Relaxed structures from a DFT study of Li on Zn's site next to interstitial F in InGaZnO4 (P2/m)

They can include metastable forms and reference structures, such as a clean host or a free molecule. Learned potentials proposed many of the starting structures, and made any amorphous part.

A periodic cell (FGa24In24LiO96Zn23, charge -2), relaxed in r2SCAN:
169
Lattice="-9.5138 3.2959 -8.5977 -2.0024 -9.8877 8.5977 -7.7605 6.5918 8.5977" pbc="T T T"
O -11.467 4.956 -5.418
O -8.624 3.334 -5.278
In -10.514 0.002 -4.4
In -7.635 1.65 -4.337
In -10.525 3.291 -4.293
O -6.674 -0.007 -3.304
O -12.416 3.294 -3.279
O -9.56 -1.637 -3.214
O -9.569 1.637 -3.193
Ga -9.564 -1.63 -1.281
Zn -12.427 -0.03 -1.346
Zn -6.705 0.003 -1.325
Ga -9.568 1.651 -1.253
Zn -12.491 3.306 -1.296
Zn -6.708 3.286 -1.292
Zn -12.507 6.587 -1.285
Ga -3.805 1.624 -1.214
Ga -9.582 4.945 -1.212
Ga -15.267 8.333 -1.241
O -10.478 -3.264 -1.04
O -10.47 0.001 -1.034
O -4.736 -0.011 -1.021
O -10.49 3.291 -1.034
O -7.735 -1.633 -0.925
O -13.428 1.599 -0.916
O -7.727 1.64 -0.937
O -13.521 4.938 -0.9
O -9.553 -4.897 0.935
O -3.819 -1.653 0.942
O -3.795 1.637 0.935
O -9.55 1.654 0.924
O -9.561 4.94 0.928
O -12.543 -3.305 1.035
O -6.821 -3.28 1.045
O -9.559 -1.632 0.953
O -6.806 0.007 1.036
O -1.024 0.006 1.047
O -12.557 3.288 1.02
O -6.801 3.284 1.019
O -15.347 4.928 0.973
O -12.567 6.604 1.032
O -12.523 -0.027 1.056
O -15.271 8.357 1.074
Ga -13.454 -1.659 1.235
Ga -1.942 -1.673 1.157
Ga -13.432 1.623 1.241
Ga -13.501 4.943 1.19
Zn -16.325 6.655 1.195
Zn -10.579 -6.536 1.331
Ga -7.714 -4.926 1.26
Zn -10.576 -3.269 1.322
Zn -4.851 -3.275 1.327
Ga -7.718 -1.636 1.253
Zn -10.559 0.014 1.338
Zn -4.827 -0.013 1.316
Ga -7.715 1.646 1.273
Zn -10.586 3.288 1.319
O -7.718 -4.939 3.203
O -13.466 -1.654 3.178
O -7.698 -1.649 3.188
O -1.965 -1.62 3.152
O -13.444 1.648 3.18
O -7.705 1.643 3.209
O -13.455 4.948 3.152
O -7.686 4.959 3.156
O -16.357 6.613 3.242
O -13.423 8.242 3.211
O -10.626 -3.294 3.308
O -4.879 -3.288 3.312
O -10.609 0.032 3.314
O -4.87 -0.009 3.291
O -16.373 3.279 3.252
O -10.634 3.279 3.285
O -4.88 3.308 3.297
O -10.617 6.592 3.287
In -15.4 4.951 4.222
In -6.757 -6.595 4.333
In -9.643 -4.94 4.336
In -3.871 -4.948 4.252
In -12.527 -3.293 4.327
In -6.762 -3.294 4.323
In -9.647 -1.652 4.293
In -15.4 -1.646 4.294
In -3.873 -1.647 4.287
In -12.512 0.006 4.299
In -3.876 1.65 4.29
In -15.395 1.654 4.263
In -12.519 3.304 4.292
In -9.644 4.952 4.283
In -12.519 6.583 4.312
In -6.759 0.006 4.36
In -9.62 1.672 4.402
In -6.779 3.297 4.382
O -8.666 -6.603 5.323
O -2.893 -6.589 5.304
O -14.427 -3.285 5.325
O -8.664 -3.303 5.331
O -2.883 -3.308 5.278
O -8.69 -0.08 5.305
O -14.425 0.014 5.293
O -14.436 3.311 5.284
O -8.7 3.395 5.271
O -5.801 -8.257 5.45
O -5.794 -4.957 5.434
O -11.581 -4.938 5.445
O -5.787 -1.67 5.435
O -11.586 -1.644 5.439
O -5.711 1.645 5.404
O -17.323 1.667 5.409
O -11.601 1.655 5.436
O -11.584 4.947 5.431
F -7.756 1.725 6.778
Zn -2.941 -6.606 7.278
Zn -8.703 -3.284 7.312
Zn -14.465 0.037 7.274
Zn -8.693 0.049 7.329
Li -8.683 3.231 7.273
Zn -14.485 3.322 7.264
Zn -8.703 6.538 7.293
Ga -5.8 -4.979 7.372
Ga -5.758 -1.724 7.377
Ga -11.584 -1.641 7.383
Ga -17.327 1.686 7.352
Ga -11.655 1.653 7.37
Ga -5.929 1.672 7.368
Ga -11.554 4.93 7.377
O -6.727 -6.614 7.569
O -12.505 -3.296 7.577
O -6.714 -3.344 7.573
O -12.527 -0.008 7.586
O -18.23 0.052 7.571
O -12.534 3.31 7.577
O -3.955 -8.25 7.681
O -3.95 -4.953 7.68
O -9.73 -4.947 7.675
O -15.436 -1.592 7.699
O -9.736 -1.647 7.681
O -6.618 -0.151 7.68
O -15.485 1.672 7.668
O -6.51 3.458 7.728
O -9.734 4.941 7.709
O -9.912 1.6 7.791
O -5.787 -4.984 9.527
O -11.571 -1.651 9.526
O -8.792 -3.298 9.608
O -5.749 -1.742 9.595
O -8.796 -0.009 9.639
O -14.557 0.036 9.671
O -11.652 1.659 9.669
Ga -9.759 1.657 9.75
O -8.802 3.284 9.705
Ga -3.944 -8.25 9.828
Ga -9.709 -4.945 9.833
Ga -9.711 -1.639 9.808
Zn -6.801 -0.058 9.839
Zn -6.83 -6.612 9.927
Zn -12.596 -3.298 9.901
Zn -6.818 -3.337 9.907
Ga -15.451 -1.617 9.859
Zn -12.593 -0.008 9.929
O -9.72 1.626 11.749
O -9.721 -1.657 11.757
O -6.865 -3.301 11.882
O -12.63 -0.03 11.916
In -8.765 -3.289 12.887
In -11.637 -1.652 12.912
In -8.761 0.005 12.851
O -10.657 -3.28 13.91
O -7.792 -4.903 14.018

A periodic cell (FGa48In48LiO192Zn47, charge -1, net moment 1 μB), relaxed in r2SCAN:
337
Lattice="17.2743 0 0 -1.7533 0 -17.1954 -7.7605 13.1835 8.5977" pbc="T T T"
O 14.49 0 -16.168
Ga 7.818 1.639 -15.962
Ga 13.583 1.66 -15.978
Zn 10.708 0.003 -15.899
Ga 2.067 1.624 -15.944
O 2.062 1.629 -14.005
O 7.812 1.647 -14.021
O 13.577 1.651 -14.035
O 10.673 0.013 -13.923
O -0.842 3.28 -13.915
O 4.917 3.282 -13.892
O 10.659 3.295 -13.914
In 8.769 0.004 -12.909
In 14.521 0.008 -12.902
In 0.129 1.644 -12.89
In 5.89 1.636 -12.88
In 11.646 1.656 -12.909
In -2.753 3.309 -12.92
In 3.013 3.286 -12.884
In 8.764 3.298 -12.895
In 0.133 4.947 -12.935
In 5.883 4.939 -12.888
In 11.649 4.945 -12.918
In 3.007 6.594 -12.89
In 8.757 6.59 -12.878
O 12.623 0.011 -11.896
O 1.103 3.301 -11.891
O 6.864 3.291 -11.877
O 12.624 3.301 -11.896
O -4.65 6.598 -11.914
O 1.099 6.593 -11.903
O 6.853 6.589 -11.874
O 3.956 1.64 -11.758
O -1.802 1.657 -11.778
O 9.722 1.659 -11.775
O 3.961 4.941 -11.759
O 9.715 4.939 -11.766
O -1.796 4.957 -11.799
O -1.801 8.236 -11.798
O 3.953 8.24 -11.765
O 9.718 8.243 -11.771
Zn 12.601 0.04 -9.914
Zn 1.062 3.302 -9.912
Zn 6.82 3.291 -9.9
Zn 12.589 3.314 -9.915
Ga -1.803 4.955 -9.856
Zn -4.688 6.598 -9.938
Zn 1.055 6.597 -9.919
Zn 6.817 6.594 -9.895
Ga -1.802 8.236 -9.856
Zn -4.685 9.875 -9.928
Zn 1.058 9.883 -9.912
Zn 6.816 9.885 -9.896
Ga 3.956 1.637 -9.818
Ga -1.801 1.663 -9.837
Ga 9.723 1.686 -9.833
Ga 3.949 4.945 -9.823
Ga 9.715 4.955 -9.831
Ga 3.945 8.239 -9.822
Ga 9.715 8.238 -9.835
O 14.564 0.018 -9.635
O 8.809 0.058 -9.621
O -2.712 3.309 -9.645
O 3.041 3.292 -9.622
O 8.795 3.315 -9.624
O -2.719 6.595 -9.641
O 3.032 6.591 -9.631
O 8.794 6.596 -9.634
O -2.717 9.878 -9.637
O 3.034 9.886 -9.628
O 8.793 9.88 -9.627
O 0.047 1.65 -9.528
O 5.806 1.64 -9.522
O 11.568 1.672 -9.522
O 0.042 4.947 -9.53
O 5.799 4.941 -9.513
O 11.564 4.955 -9.525
O -5.711 8.238 -9.519
O 0.04 8.24 -9.539
O 5.793 8.239 -9.518
O -5.71 11.517 -9.52
O 0.043 11.531 -9.522
O 5.801 11.535 -9.512
O 3.968 1.639 -7.678
O -1.793 1.665 -7.68
O 9.739 1.686 -7.662
O -1.794 4.952 -7.68
O 3.96 4.951 -7.668
O 9.726 4.958 -7.676
O -1.787 8.235 -7.678
O 3.956 8.237 -7.671
O 9.721 8.238 -7.68
O -7.546 11.521 -7.671
O -1.792 11.519 -7.667
O 3.962 11.528 -7.67
O 0.966 3.295 -7.575
O 6.727 3.294 -7.568
O 12.497 3.312 -7.563
O -4.785 6.594 -7.566
O 0.961 6.598 -7.575
O 6.724 6.595 -7.572
O -4.778 9.879 -7.557
O 0.967 9.881 -7.573
O 6.722 9.882 -7.565
O -4.779 13.165 -7.563
O 0.967 13.174 -7.562
O 12.507 0.037 -7.546
Ga 0.055 1.648 -7.38
Ga 5.819 1.639 -7.375
Ga 11.581 1.67 -7.353
Ga 0.051 4.948 -7.371
Ga 5.812 4.944 -7.379
Ga 11.575 4.953 -7.37
Ga -5.702 8.236 -7.376
Ga 5.804 8.238 -7.361
Ga -5.696 11.52 -7.366
Ga 0.054 11.525 -7.354
Ga 5.812 11.536 -7.372
Zn 8.709 0.045 -7.28
Zn 14.47 0.023 -7.274
Zn -2.805 3.313 -7.277
Zn 2.944 3.29 -7.314
Zn 8.703 3.315 -7.288
Zn -2.809 6.597 -7.28
Zn 2.929 6.595 -7.281
Zn 8.7 6.598 -7.288
Ga 0.051 8.241 -7.346
Zn -2.804 9.87 -7.267
Zn 2.936 9.884 -7.277
Zn 8.699 9.879 -7.291
Zn -8.57 13.166 -7.286
Zn -2.805 13.162 -7.274
O 0.048 1.632 -5.437
O 5.814 1.642 -5.432
O 11.573 1.66 -5.41
O 0.063 4.933 -5.439
O 5.815 4.944 -5.436
O 11.554 4.941 -5.428
O -5.73 8.238 -5.436
O 5.797 8.234 -5.419
O 0.058 8.253 -5.408
O -5.709 11.532 -5.424
O 0.059 11.529 -5.416
O 5.812 11.538 -5.432
O 8.66 0.022 -5.297
O 14.428 0.01 -5.293
O 2.91 3.279 -5.334
O 8.657 3.3 -5.307
O 14.424 3.3 -5.294
O -2.873 6.598 -5.307
O 2.881 6.591 -5.302
O 8.643 6.591 -5.309
O -2.844 9.865 -5.287
O 2.897 9.886 -5.299
O 8.647 9.886 -5.312
O -8.611 13.179 -5.308
O -2.85 13.169 -5.293
In 12.525 0.009 -4.28
In 3.883 1.638 -4.313
In 9.64 1.653 -4.288
In 15.4 1.652 -4.278
In 0.996 3.28 -4.35
In 6.759 3.289 -4.305
In 12.516 3.304 -4.285
In -1.88 4.948 -4.276
In 3.888 4.939 -4.348
In 9.629 4.945 -4.298
In 0.971 6.6 -4.269
In 6.749 6.591 -4.285
In 12.503 6.589 -4.311
In 3.872 8.235 -4.278
In 9.626 8.238 -4.303
In -4.763 9.88 -4.313
In 1.008 9.884 -4.251
In 6.75 9.889 -4.296
In -7.641 11.532 -4.299
In -1.872 11.519 -4.276
In 3.885 11.543 -4.313
In -4.753 13.169 -4.279
In -1.873 8.214 -4.229
O 10.616 0 -3.283
O 16.381 0 -3.277
O -0.876 3.283 -3.285
O 4.854 3.289 -3.306
O 10.606 3.302 -3.281
O -0.919 6.54 -3.298
O 4.845 6.57 -3.279
O 10.595 6.592 -3.293
O -6.674 9.885 -3.296
O -0.897 9.897 -3.265
O 4.856 9.898 -3.285
O -6.662 13.175 -3.282
O -0.888 13.18 -3.281
O 1.959 1.641 -3.18
O 7.706 1.646 -3.167
O 13.468 1.654 -3.158
O 1.97 4.906 -3.215
O 7.695 4.94 -3.169
O 13.441 4.947 -3.166
O -3.865 8.238 -3.181
O 7.695 8.24 -3.168
O -3.814 11.519 -3.163
O 7.701 11.538 -3.174
O 1.981 11.576 -3.188
O 2 8.227 -3.143
F 0.077 7.978 -1.413
Zn 16.33 0.006 -1.299
Zn 4.869 3.228 -1.325
Zn -0.948 3.346 -1.305
Zn 10.57 3.296 -1.3
Ga 2.073 4.754 -1.348
Zn 4.78 6.588 -1.292
Zn 10.535 6.583 -1.309
Li -1.141 6.655 -1.314
Zn -0.913 9.799 -1.263
Zn 4.803 9.907 -1.3
Zn 10.525 9.896 -1.315
Zn -6.696 13.178 -1.301
Zn -0.933 13.16 -1.298
Ga 1.964 1.594 -1.237
Ga 7.72 1.628 -1.228
Ga 13.468 1.658 -1.216
Ga 7.691 4.941 -1.227
Ga 13.458 4.953 -1.219
Ga 7.684 8.24 -1.224
Ga -3.936 8.251 -1.249
Ga 1.914 8.304 -1.177
Ga -3.806 11.515 -1.217
Ga 7.692 11.544 -1.232
Ga 2.006 11.641 -1.244
O 12.555 0.001 -1.021
O 1.062 3.234 -1.011
O 6.814 3.275 -1.025
O 12.536 3.295 -1.023
O 6.777 6.588 -1.03
O 12.49 6.583 -1.017
O -4.801 9.909 -1.011
O 6.786 9.896 -1.027
O 1.134 10.07 -0.965
O -4.722 13.175 -1.029
O 3.809 1.62 -0.926
O 9.563 1.638 -0.92
O 15.321 1.658 -0.926
O -1.993 4.94 -0.904
O 3.87 4.855 -0.901
O 9.534 4.934 -0.92
O 9.531 8.239 -0.923
O 3.801 8.26 -0.904
O -1.955 11.518 -0.927
O 9.534 11.546 -0.922
O 3.84 11.587 -0.911
O -2.189 8.31 -0.841
O 1.408 6.341 -0.749
O 1.979 1.617 0.936
O 7.723 1.626 0.929
O 13.483 1.653 0.92
O 7.699 4.936 0.932
O 13.452 4.95 0.939
O 7.698 8.242 0.93
O 1.945 8.278 0.926
O -3.796 11.529 0.92
O 7.702 11.549 0.932
O -1.017 3.297 1.022
O 10.468 3.294 1.037
O 4.714 6.587 1.017
O 10.438 6.587 1.042
O -1.025 9.885 1.03
O 4.72 9.908 1.042
O 10.44 9.891 1.046
O 2.008 11.624 1.007
O -6.797 13.18 1.026
O -1.024 13.181 1.023
O 4.746 3.257 1.065
O 2.003 4.896 1.075
O -1.041 6.611 1.054
O -3.895 8.235 1.064
Ga -2.007 8.235 1.146
Ga 3.856 4.918 1.243
Ga 9.547 4.937 1.24
Ga -1.946 4.972 1.153
Ga 9.546 8.239 1.243
Ga 3.799 8.252 1.214
Ga -1.939 11.521 1.207
Ga 9.549 11.54 1.238
Zn 0.942 3.263 1.298
Zn 6.713 3.272 1.324
Zn 12.454 3.301 1.301
Zn 0.927 6.587 1.264
Zn 6.687 6.591 1.311
Zn 12.416 6.576 1.318
Zn -4.853 9.9 1.312
Zn 6.689 9.896 1.313
Zn 0.956 9.963 1.263
Ga 3.838 11.571 1.253
Zn -4.816 13.172 1.3
O -1.954 4.933 3.141
O -1.956 8.255 3.146
O 3.853 4.934 3.188
O 9.554 4.939 3.182
O 3.818 8.239 3.161
O 9.555 8.238 3.186
O -1.952 11.545 3.16
O 3.844 11.55 3.197
O 9.556 11.54 3.181
O 0.917 6.597 3.252
O 6.661 6.589 3.293
O 12.387 6.574 3.304
O -4.882 9.913 3.299
O 0.914 9.905 3.266
O 6.664 9.89 3.296
O -4.859 13.178 3.282
In -1.005 6.599 4.227
In -3.876 8.241 4.239
In 1.877 8.247 4.27
In 7.634 8.239 4.305
In -0.999 9.882 4.257
In 4.76 9.889 4.302
In 10.51 9.887 4.311
In -3.876 11.533 4.296
In 1.885 11.54 4.278
In 7.636 11.539 4.31
In -6.758 13.177 4.3
In -0.999 13.176 4.299
O -2.9 9.883 5.292
O 2.856 9.888 5.3
O 8.61 9.888 5.32
O -2.902 13.181 5.309
O -5.808 11.539 5.433
O -0.048 11.527 5.415
O 5.715 11.537 5.439
Zn -2.93 13.158 7.291
Zn 2.819 13.173 7.294
Ga -5.806 11.517 7.37
Ga -0.048 11.52 7.356
Ga 5.704 11.533 7.377
O -6.725 13.158 7.574
O -0.958 13.167 7.565

A periodic cell (FGa48In48LiO192Zn47, charge -2), relaxed in r2SCAN:
337
Lattice="17.2743 0 0 -1.7533 0 -17.1954 -7.7605 13.1835 8.5977" pbc="T T T"
O 2.976 0.008 -16.162
O 8.723 0.01 -16.175
O 14.483 0.001 -16.167
Ga 13.566 1.648 -15.965
Ga 2.058 1.652 -15.97
Zn -0.816 0.008 -15.887
Zn 4.955 0.022 -15.869
Zn 10.693 0 -15.884
Ga 7.81 1.65 -15.929
O 2.029 1.649 -14.03
O 7.819 1.641 -13.993
O 13.57 1.65 -14.025
O -0.866 0.003 -13.908
O 4.902 0.029 -13.896
O -0.868 3.297 -13.907
O 4.878 3.278 -13.912
O 10.645 3.312 -13.903
In 3.001 0.009 -12.904
In 0.114 1.65 -12.898
In 11.642 1.651 -12.909
In -2.764 3.299 -12.882
In 2.997 3.296 -12.901
In 0.118 4.942 -12.893
In 11.637 4.948 -12.909
In 5.877 4.952 -12.913
In 3.001 6.585 -12.881
In 8.762 0.006 -12.847
In 5.9 1.669 -12.804
In 8.743 3.296 -12.816
O 1.087 0.004 -11.89
O 1.085 3.295 -11.889
O 12.616 3.307 -11.88
O 6.82 3.39 -11.932
O -4.653 6.601 -11.895
O 1.092 6.587 -11.876
O 6.869 6.613 -11.89
O -1.814 1.648 -11.766
O 3.908 1.647 -11.767
O 9.809 1.64 -11.797
O -1.814 4.947 -11.766
O 3.929 4.946 -11.77
O 9.742 4.989 -11.781
O -1.809 8.239 -11.762
O 3.954 8.236 -11.76
O 9.719 8.254 -11.773
F 7.763 1.726 -10.412
Zn 6.831 0.047 -9.874
Zn 12.533 0.01 -9.9
Li 6.833 3.228 -9.923
Zn 1.03 3.303 -9.904
Zn 12.522 3.288 -9.89
Zn 6.822 6.531 -9.907
Zn -4.667 6.634 -9.911
Zn 1.064 6.584 -9.894
Zn -4.691 9.903 -9.899
Zn 1.066 9.893 -9.899
Zn 6.818 9.873 -9.897
Ga 3.853 1.643 -9.828
Ga -1.833 1.65 -9.82
Ga 9.592 1.668 -9.828
Ga -1.827 4.942 -9.822
Ga 3.968 4.926 -9.822
Ga 9.783 5.035 -9.84
Ga -1.798 8.25 -9.824
Ga 3.958 8.225 -9.816
Ga 9.717 8.268 -9.826
O 14.533 0 -9.626
O -2.744 3.298 -9.627
O 2.985 3.305 -9.618
O -2.707 6.605 -9.624
O 3.033 6.585 -9.625
O 8.813 6.636 -9.621
O -2.713 9.898 -9.624
O 3.044 9.882 -9.626
O 8.794 9.905 -9.624
O 11.516 1.639 -9.498
O 0.017 1.65 -9.52
O 9.026 3.456 -9.472
O 0.019 4.95 -9.517
O 5.787 4.937 -9.494
O 11.621 5.008 -9.495
O 0.049 8.241 -9.522
O 5.809 8.224 -9.523
O -5.709 8.26 -9.52
O -5.714 11.55 -9.52
O 0.042 11.54 -9.522
O 5.803 11.532 -9.515
O 5.596 1.58 -9.409
O -1.816 1.649 -7.665
O -1.814 4.947 -7.664
O 3.942 4.937 -7.659
O 3.968 8.234 -7.676
O -1.787 8.254 -7.671
O 9.737 8.283 -7.662
O 3.963 11.537 -7.678
O -7.55 11.55 -7.671
O -1.793 11.55 -7.667
O 9.69 1.627 -7.623
O 0.927 3.3 -7.555
O 12.47 3.304 -7.563
O 0.959 6.589 -7.564
O 6.74 6.592 -7.559
O -4.784 9.905 -7.564
O 0.971 9.89 -7.577
O 6.727 9.885 -7.567
O 3.859 1.653 -7.525
Ga 5.757 1.652 -7.45
O 6.72 3.276 -7.502
O 9.778 5.058 -7.524
O -4.761 6.635 -7.532
Ga 0.032 1.65 -7.355
Ga 11.532 1.646 -7.403
Zn 8.713 3.355 -7.405
Ga 0.033 4.947 -7.358
Ga 5.822 4.911 -7.448
Ga 0.061 8.244 -7.367
Ga 5.821 8.223 -7.376
Ga -5.7 11.549 -7.366
Ga 0.058 11.544 -7.365
Ga 5.812 11.531 -7.37
Zn 14.438 0.001 -7.286
Zn -2.841 3.296 -7.286
Zn 2.907 3.315 -7.277
Ga 11.601 4.978 -7.345
Zn -2.803 6.61 -7.274
Zn 2.947 6.581 -7.297
Zn 8.702 6.638 -7.277
Ga -5.697 8.259 -7.347
Zn -2.809 9.902 -7.292
Zn 2.949 9.882 -7.297
Zn 8.7 9.906 -7.282
O 0.042 1.649 -5.411
O 5.796 1.626 -5.445
O 11.588 1.648 -5.435
O 8.681 3.311 -5.355
O 0.042 4.948 -5.415
O 5.797 4.966 -5.449
O 11.628 4.957 -5.395
O 0.055 8.238 -5.427
O 5.809 8.244 -5.43
O -5.704 8.257 -5.404
O -5.713 11.54 -5.424
O 0.069 11.528 -5.434
O 5.812 11.534 -5.431
O 2.873 3.316 -5.289
O 14.427 3.298 -5.301
O -2.842 6.601 -5.291
O 2.898 6.594 -5.313
O 8.658 6.63 -5.288
O -2.86 9.884 -5.309
O 2.909 9.876 -5.321
O 8.66 9.897 -5.301
O 2.899 13.166 -5.316
In 3.887 1.647 -4.355
In 9.636 1.652 -4.361
In 6.762 3.293 -4.397
In 9.646 4.946 -4.352
In 0.996 -0.001 -4.285
In 6.761 0.006 -4.34
In 12.517 0.004 -4.299
In 15.395 1.649 -4.292
In 0.997 3.298 -4.279
In 12.519 3.293 -4.294
In -1.878 4.946 -4.287
In 3.891 4.943 -4.317
In -4.748 6.6 -4.278
In 1.005 6.59 -4.297
In 6.755 6.582 -4.311
In -1.871 8.243 -4.287
In 3.883 8.235 -4.307
In 9.638 8.247 -4.276
In -4.76 9.898 -4.283
In 1.006 9.887 -4.306
In 6.757 9.883 -4.301
In -7.642 11.542 -4.296
In -1.884 11.532 -4.32
In 3.879 11.533 -4.307
In 6.751 13.182 -4.29
O 4.859 0.003 -3.3
O 10.612 0.006 -3.303
O 16.371 0.001 -3.276
O -0.903 3.296 -3.274
O 4.869 3.29 -3.317
O 10.611 3.296 -3.307
O -0.893 6.592 -3.278
O 4.856 6.593 -3.288
O 10.616 6.588 -3.285
O -6.665 9.9 -3.276
O -0.895 9.878 -3.291
O 4.858 9.882 -3.294
O -0.929 13.101 -3.306
O 4.859 13.176 -3.288
O 1.956 1.646 -3.171
O 13.472 1.647 -3.163
O 7.71 1.655 -3.208
O 7.711 4.933 -3.196
O 13.482 4.945 -3.155
O 1.953 4.95 -3.165
O -3.803 8.249 -3.16
O 1.958 8.231 -3.174
O 7.699 8.244 -3.166
O -3.823 11.541 -3.169
O 1.973 11.503 -3.179
O 7.7 11.536 -3.169
Zn 4.826 0.011 -1.326
Zn 10.567 0.01 -1.323
Zn 16.33 -0.001 -1.297
Ga 7.715 1.653 -1.268
Zn -0.943 3.295 -1.295
Zn 4.827 3.29 -1.344
Zn 10.565 3.291 -1.328
Ga 7.71 4.932 -1.261
Zn -0.94 6.596 -1.3
Zn 4.824 6.579 -1.31
Zn 10.574 6.586 -1.307
Zn -0.933 9.907 -1.309
Zn 4.834 9.859 -1.312
Zn 10.573 9.897 -1.295
Zn -6.741 13.18 -1.31
Ga 1.955 1.648 -1.237
Ga 13.457 1.649 -1.222
Ga 1.954 4.936 -1.231
Ga 13.464 4.943 -1.22
Ga -3.806 8.249 -1.219
Ga 1.958 8.213 -1.231
Ga 7.709 8.232 -1.23
Ga 1.999 11.459 -1.23
Ga 7.685 11.538 -1.226
Ga -3.811 11.552 -1.223
O 1.034 0.006 -1.029
O 6.797 0.01 -1.039
O 12.547 0 -1.027
O 1.035 3.292 -1.033
O 6.795 3.292 -1.034
O 12.545 3.297 -1.032
O 1.035 6.577 -1.024
O 6.8 6.581 -1.034
O 12.556 6.596 -1.027
O 1.046 9.844 -1.024
O -4.726 9.893 -1.027
O 6.798 9.879 -1.026
O -4.79 13.165 -1.013
O 9.553 1.649 -0.947
O 15.307 1.647 -0.917
O 3.801 1.651 -0.923
O -1.958 4.946 -0.912
O 3.802 4.932 -0.927
O 9.553 4.94 -0.928
O -1.955 8.245 -0.923
O 3.804 8.223 -0.922
O 9.557 8.242 -0.93
O -1.966 11.532 -0.92
O 3.838 11.493 -0.909
O 9.53 11.532 -0.92
O 1.142 13.029 -0.922
O 1.96 1.65 0.92
O 7.73 1.651 0.917
O 13.47 1.652 0.929
O 1.963 4.932 0.922
O 7.721 4.936 0.928
O 13.474 4.94 0.923
O -3.794 8.247 0.921
O 1.974 8.206 0.936
O 7.723 8.229 0.922
O -3.802 11.54 0.926
O 7.7 11.533 0.935
O -1.036 3.294 1.027
O 4.724 3.294 1.03
O 10.474 3.288 1.017
O -1.035 6.593 1.033
O 4.729 6.579 1.032
O 10.485 6.595 1.009
O -1.027 9.887 1.032
O 10.475 9.894 1.027
O 2.009 11.442 1.02
O -6.832 13.182 1.046
O -1.032 13.174 1.05
O 4.714 13.172 1.041
O 4.744 9.855 1.054
Ga -1.951 4.945 1.228
Ga 3.813 4.934 1.23
Ga 9.57 4.941 1.233
Ga -1.944 8.248 1.228
Ga 3.816 8.224 1.246
Ga 9.572 8.239 1.226
Ga -1.944 11.546 1.214
Ga 9.547 11.535 1.239
Zn 0.939 3.291 1.31
Zn 6.705 3.286 1.315
Zn 12.439 3.297 1.323
Zn 0.941 6.576 1.313
Zn 6.706 6.577 1.306
Zn 12.458 6.596 1.299
Zn 0.944 9.849 1.323
Zn -4.817 9.897 1.305
Zn 6.707 9.872 1.321
Ga 3.836 11.509 1.252
Zn 0.96 13.126 1.25
Zn -4.85 13.171 1.317
O -1.95 4.944 3.167
O 3.792 4.947 3.171
O 9.593 4.966 3.156
O -1.949 8.243 3.17
O 3.808 8.229 3.189
O 9.569 8.251 3.165
O -1.959 11.519 3.169
O 3.847 11.522 3.199
O 9.556 11.532 3.181
O 0.897 6.588 3.293
O 6.653 6.6 3.288
O 12.426 6.611 3.273
O -4.859 9.893 3.285
O 0.897 9.863 3.307
O 6.667 9.882 3.303
O -4.883 13.157 3.305
O 0.907 13.158 3.268
O 6.665 13.182 3.297
In -1.004 6.596 4.297
In 10.518 6.597 4.287
In -3.879 8.247 4.294
In 1.878 8.235 4.315
In 7.641 8.239 4.312
In -1.002 9.894 4.303
In 4.763 9.881 4.318
In 10.516 9.89 4.302
In -3.877 11.537 4.302
In 1.884 11.534 4.277
In 7.634 11.535 4.31
O -2.903 9.888 5.316
O 2.854 9.89 5.316
O 8.617 9.892 5.318
O -5.811 11.532 5.435
O -0.051 11.54 5.42
O 5.715 11.538 5.439
Ga -5.81 11.545 7.371
Ga -0.05 11.55 7.357
Ga 5.705 11.535 7.376
